Relaxed crystal structures

La2SbS5Br (Pnma), relaxed in r2SCAN:
{"group": "Pnma", "cell": {"a": 9.002, "b": 5.473, "c": 18.072}, "sites": [["La", "4c", 0.1587, 0.25, 0.2003], ["La", "4c", 0.226, 0.25, 0.4691], ["Sb", "4c", 0.0145, 0.25, 0.6674], ["S", "4c", 0.2802, 0.25, 0.6413], ["S", "4c", 0.4269, 0.25, 0.9578], ["S", "4c", 0.4839, 0.25, 0.1556], ["S", "8d", 0.1514, 0.56, 0.827], ["Br", "4c", 0.0987, 0.25, 0.0285]]}

Li3LaSb2 (P-3m1), relaxed in r2SCAN:
{"group": "P-3m1", "cell": {"a": 4.639, "c": 7.483}, "sites": [["La", "1a", 0, 0, 0], ["Sb", "2d", "1/3", "2/3", 0.2586], ["Li", "2d", "1/3", "2/3", 0.6412], ["Li", "1b", 0, 0, 0.5]]}

Ca3LaSbTe3 (P4/mmm), relaxed in r2SCAN:
{"group": "P4/mmm", "cell": {"a": 6.465, "c": 6.407}, "sites": [["La", "1a", 0, 0, 0], ["Sb", "1b", 0, 0, 0.5], ["Ca", "1c", 0.5, 0.5, 0], ["Ca", "2e", 0, 0.5, 0.5], ["Te", "2f", 0, 0.5, 0], ["Te", "1d", 0.5, 0.5, 0.5]]}

Ca4LaSbTe4 (I4/m), relaxed in r2SCAN:
{"group": "I4/m", "cell": {"a": 10.174, "c": 6.424}, "sites": [["La", "2a", 0, 0, 0], ["Sb", "2b", 0, 0, 0.5], ["Ca", "8h", 0.2055, 0.4006, 0], ["Te", "8h", 0.304, 0.0981, 0]]}

Ca4LaSbTe4 (Cmcm), relaxed in r2SCAN:
{"group": "Cmcm", "cell": {"a": 6.415, "b": 32.202, "c": 6.442}, "sites": [["La", "4c", 0, 0.6503, 0.25], ["Sb", "4c", 0, 0.1496, 0.25], ["Ca", "4c", 0, 0.0509, 0.25], ["Ca", "4c", 0, 0.2472, 0.25], ["Ca", "4c", 0, 0.4505, 0.25], ["Ca", "4c", 0, 0.8516, 0.25], ["Te", "4c", 0, 0.3499, 0.25], ["Te", "4c", 0, 0.5489, 0.25], ["Te", "4c", 0, 0.7508, 0.25], ["Te", "4c", 0, 0.9512, 0.25]]}

Ca4LaSbTe4 (Immm), relaxed in PBEsol:
{"group": "Immm", "cell": {"a": 4.499, "b": 22.364, "c": 6.324}, "sites": [["La", "2a", 0, 0, 0], ["Sb", "2c", 0.5, 0.5, 0], ["Ca", "4g", 0, 0.2036, 0], ["Ca", "4g", 0, 0.4023, 0], ["Te", "4h", 0, 0.1996, 0.5], ["Te", "4h", 0, 0.3969, 0.5]]}

LaSbTe (Pnma), relaxed in r2SCAN:
{"group": "Pnma", "cell": {"a": 19.461, "b": 4.413, "c": 4.447}, "sites": [["La", "4c", 0.1397, 0.25, 0.7366], ["Sb", "4c", 0.0015, 0.25, 0.2207], ["Te", "4c", 0.3135, 0.25, 0.738]]}

Ca4LaSbTe4 (Cmmm), relaxed in r2SCAN:
{"group": "Cmmm", "cell": {"a": 6.41, "b": 32.208, "c": 6.446}, "sites": [["La", "4i", 0, 0.1013, 0], ["Sb", "4i", 0, 0.4004, 0], ["Te", "2a", 0, 0, 0], ["Ca", "2b", 0.5, 0, 0], ["Te", "4i", 0, 0.2019, 0], ["Ca", "4i", 0, 0.3025, 0], ["Ca", "2d", 0, 0, 0.5], ["Te", "2c", 0.5, 0, 0.5], ["Te", "4j", 0, 0.1004, 0.5], ["Ca", "4j", 0, 0.202, 0.5], ["Te", "4j", 0, 0.2996, 0.5], ["Ca", "4j", 0, 0.4003, 0.5]]}

Ca3LaSbTe3 (Pmma), relaxed in r2SCAN:
{"group": "Pmma", "cell": {"a": 6.439, "b": 6.451, "c": 12.888}, "sites": [["La", "2e", 0.25, 0, 0.1232], ["Te", "2e", 0.25, 0, 0.3789], ["Ca", "2e", 0.25, 0, 0.6283], ["Sb", "2e", 0.25, 0, 0.875], ["Te", "2f", 0.25, 0.5, 0.1284], ["Ca", "2f", 0.25, 0.5, 0.3791], ["Te", "2f", 0.25, 0.5, 0.624], ["Ca", "2f", 0.25, 0.5, 0.8725]]}

Ca3LaSbTe3 (P4/nmm), relaxed in r2SCAN:
{"group": "P4/nmm", "origin": 2, "cell": {"a": 4.558, "c": 25.714}, "sites": [["La", "2c", 0.25, 0.25, 0.0636], ["Te", "2c", 0.25, 0.25, 0.1916], ["Ca", "2c", 0.25, 0.25, 0.315], ["Te", "2c", 0.25, 0.25, 0.4384], ["Ca", "2c", 0.25, 0.25, 0.5621], ["Te", "2c", 0.25, 0.25, 0.6858], ["Ca", "2c", 0.25, 0.25, 0.8103], ["Sb", "2c", 0.25, 0.25, 0.9357]]}

Ca3LaSbTe3 (P42/mcm), relaxed in r2SCAN:
{"group": "P4_2/mcm", "cell": {"a": 12.878, "c": 6.446}, "sites": [["La", "4i", 0.125, 0.125, 0], ["Sb", "4j", 0.1263, 0.1263, 0.5], ["Ca", "4i", 0.3766, 0.3766, 0], ["Te", "4j", 0.3757, 0.3757, 0.5], ["Te", "8n", 0.3796, 0.1261, 0], ["Ca", "8n", 0.3734, 0.8737, 0]]}
